Relaxed structures from a DFT study of K in place of Pb at the 180° domain wall on (100) in tetragonal PbTiO3

They can include metastable forms and reference structures, such as a clean host or a free molecule. Learned potentials proposed many of the starting structures, and made any amorphous part.

The defect with the wall at one place (KO108Pb35Ti36, charge -1), relaxed in r2SCAN+rVV10:
180
Lattice="8.2658 0 0 0 7.8106 0 0.0004 0.0001 35.1343" pbc="T T T"
Pb 4.11 0.201 0.007
Pb 8.24 0.2 0.008
O 2.049 1.863 0.002
O 6.181 1.862 0.001
Pb 4.113 4.106 0.004
Pb 8.243 4.106 0.007
O 2.049 5.767 0.002
O 6.181 5.769 0.001
O 0.086 1.919 1.917
O 4.218 1.92 1.919
Ti 1.898 2.008 1.948
O 0.086 5.826 1.918
O 4.218 5.824 1.919
Ti 1.898 5.913 1.948
Ti 6.03 2.009 1.95
O 2.156 3.878 1.964
O 6.291 3.878 1.96
Ti 6.03 5.913 1.95
O 2.159 7.784 1.962
O 6.29 7.784 1.962
Pb 3.775 0.028 3.919
Pb 7.906 0.028 3.918
O 2.196 1.925 3.904
O 6.33 1.927 3.901
Pb 3.774 3.934 3.918
Pb 7.907 3.933 3.919
O 2.196 5.831 3.903
O 6.33 5.829 3.901
O 0.102 1.937 5.845
O 4.233 1.937 5.846
O 6.327 3.892 5.848
O 0.102 5.842 5.845
O 4.233 5.842 5.846
O 6.327 7.797 5.843
Ti 1.872 1.95 5.863
Ti 6.003 1.949 5.865
O 2.195 3.892 5.85
Ti 1.872 5.855 5.862
Ti 6.003 5.856 5.865
O 2.195 7.797 5.851
O 2.192 1.939 7.805
O 6.322 1.935 7.799
Pb 3.769 3.9 7.833
Pb 7.898 3.9 7.832
O 2.192 5.843 7.805
O 6.322 5.847 7.799
Pb 3.768 7.805 7.833
Pb 7.899 7.805 7.833
O 0.093 1.936 9.746
O 6.311 3.893 9.734
O 0.093 5.85 9.746
O 6.315 7.798 9.748
Ti 1.861 1.944 9.773
O 4.222 1.94 9.758
Ti 5.993 1.945 9.778
O 2.187 3.893 9.753
Ti 1.861 5.849 9.773
O 4.222 5.846 9.758
Ti 5.993 5.848 9.779
O 2.186 7.799 9.752
O 2.177 1.939 11.713
O 6.31 1.949 11.698
Pb 3.773 3.899 11.748
O 2.177 5.847 11.713
O 6.31 5.837 11.698
Pb 3.768 7.804 11.746
Pb 7.876 7.803 11.746
Pb 7.875 3.897 11.754
O 6.318 3.895 13.634
O 6.247 7.8 13.604
O 0.075 1.948 13.651
Ti 1.838 1.947 13.67
O 4.212 1.947 13.663
Ti 5.992 1.915 13.703
O 2.17 3.894 13.665
O 0.074 5.841 13.653
Ti 1.839 5.849 13.67
O 4.211 5.839 13.664
Ti 5.992 5.876 13.704
O 2.165 7.799 13.669
O 2.16 1.931 15.62
O 6.245 2 15.62
Pb 3.77 3.905 15.616
Pb 7.862 3.901 15.615
O 6.246 5.786 15.62
O 2.159 5.854 15.62
Pb 3.759 7.809 15.616
K 8.139 7.803 15.618
Ti 5.997 1.927 17.532
Ti 5.998 5.886 17.536
O 0.079 1.944 17.594
O 4.216 1.944 17.58
Ti 1.844 1.954 17.571
O 2.174 3.895 17.573
O 6.324 3.892 17.605
O 0.078 5.841 17.592
O 4.217 5.836 17.58
Ti 1.844 5.855 17.572
O 2.171 7.799 17.569
O 6.253 7.799 17.637
Pb 3.775 0.035 19.487
Pb 7.885 0.032 19.486
O 2.185 1.927 19.524
O 6.319 1.94 19.543
Pb 3.78 3.941 19.483
Pb 7.883 3.931 19.478
O 2.186 5.835 19.524
O 6.317 5.824 19.541
O 0.088 1.923 21.527
O 4.215 1.921 21.512
Ti 1.9 2.013 21.476
Ti 6.026 2.009 21.464
O 2.163 3.881 21.473
O 6.288 3.883 21.501
O 0.087 5.835 21.528
O 4.215 5.829 21.512
Ti 1.899 5.919 21.476
Ti 6.027 5.913 21.463
O 2.159 7.786 21.472
O 6.292 7.788 21.478
Pb 4.101 0.198 23.406
Pb 8.212 0.193 23.384
O 2.068 1.868 23.429
O 6.191 1.857 23.435
Pb 4.095 4.103 23.4
Pb 8.211 4.099 23.385
O 2.068 5.77 23.429
O 6.191 5.781 23.435
O 4.012 1.914 25.358
O 8.148 1.917 25.357
Ti 2.199 2.004 25.361
Ti 6.337 2.002 25.363
O 1.947 3.875 25.404
O 6.078 3.876 25.399
O 4.012 5.82 25.359
O 8.148 5.82 25.358
Ti 2.199 5.909 25.361
Ti 6.337 5.907 25.363
O 1.946 7.781 25.402
O 6.077 7.782 25.409
Pb 0.32 0.031 27.313
Pb 4.452 0.031 27.314
O 1.898 1.92 27.337
O 6.031 1.923 27.337
Pb 0.321 3.936 27.313
Pb 4.452 3.936 27.313
O 1.898 5.826 27.337
O 6.031 5.823 27.338
O 3.989 1.93 29.286
O 8.122 1.929 29.287
Ti 2.218 1.956 29.277
Ti 6.351 1.956 29.277
O 1.894 3.886 29.288
O 6.027 3.886 29.29
O 3.989 5.834 29.286
O 8.122 5.835 29.287
Ti 2.217 5.861 29.277
Ti 6.351 5.861 29.276
O 1.894 7.792 29.288
O 6.027 7.792 29.288
Pb 0.317 0.032 31.228
Pb 4.451 0.031 31.228
O 1.895 1.921 31.234
O 6.027 1.921 31.235
Pb 0.318 3.936 31.228
Pb 4.45 3.937 31.228
O 1.895 5.826 31.234
O 6.027 5.827 31.235
O 4.008 1.916 33.217
O 8.141 1.918 33.217
Ti 2.196 2.006 33.192
Ti 6.329 2.006 33.191
O 1.938 3.876 33.173
O 6.069 3.877 33.174
O 4.008 5.824 33.217
O 8.141 5.822 33.217
Ti 2.196 5.913 33.192
Ti 6.329 5.912 33.191
O 1.937 7.782 33.173
O 6.072 7.782 33.173
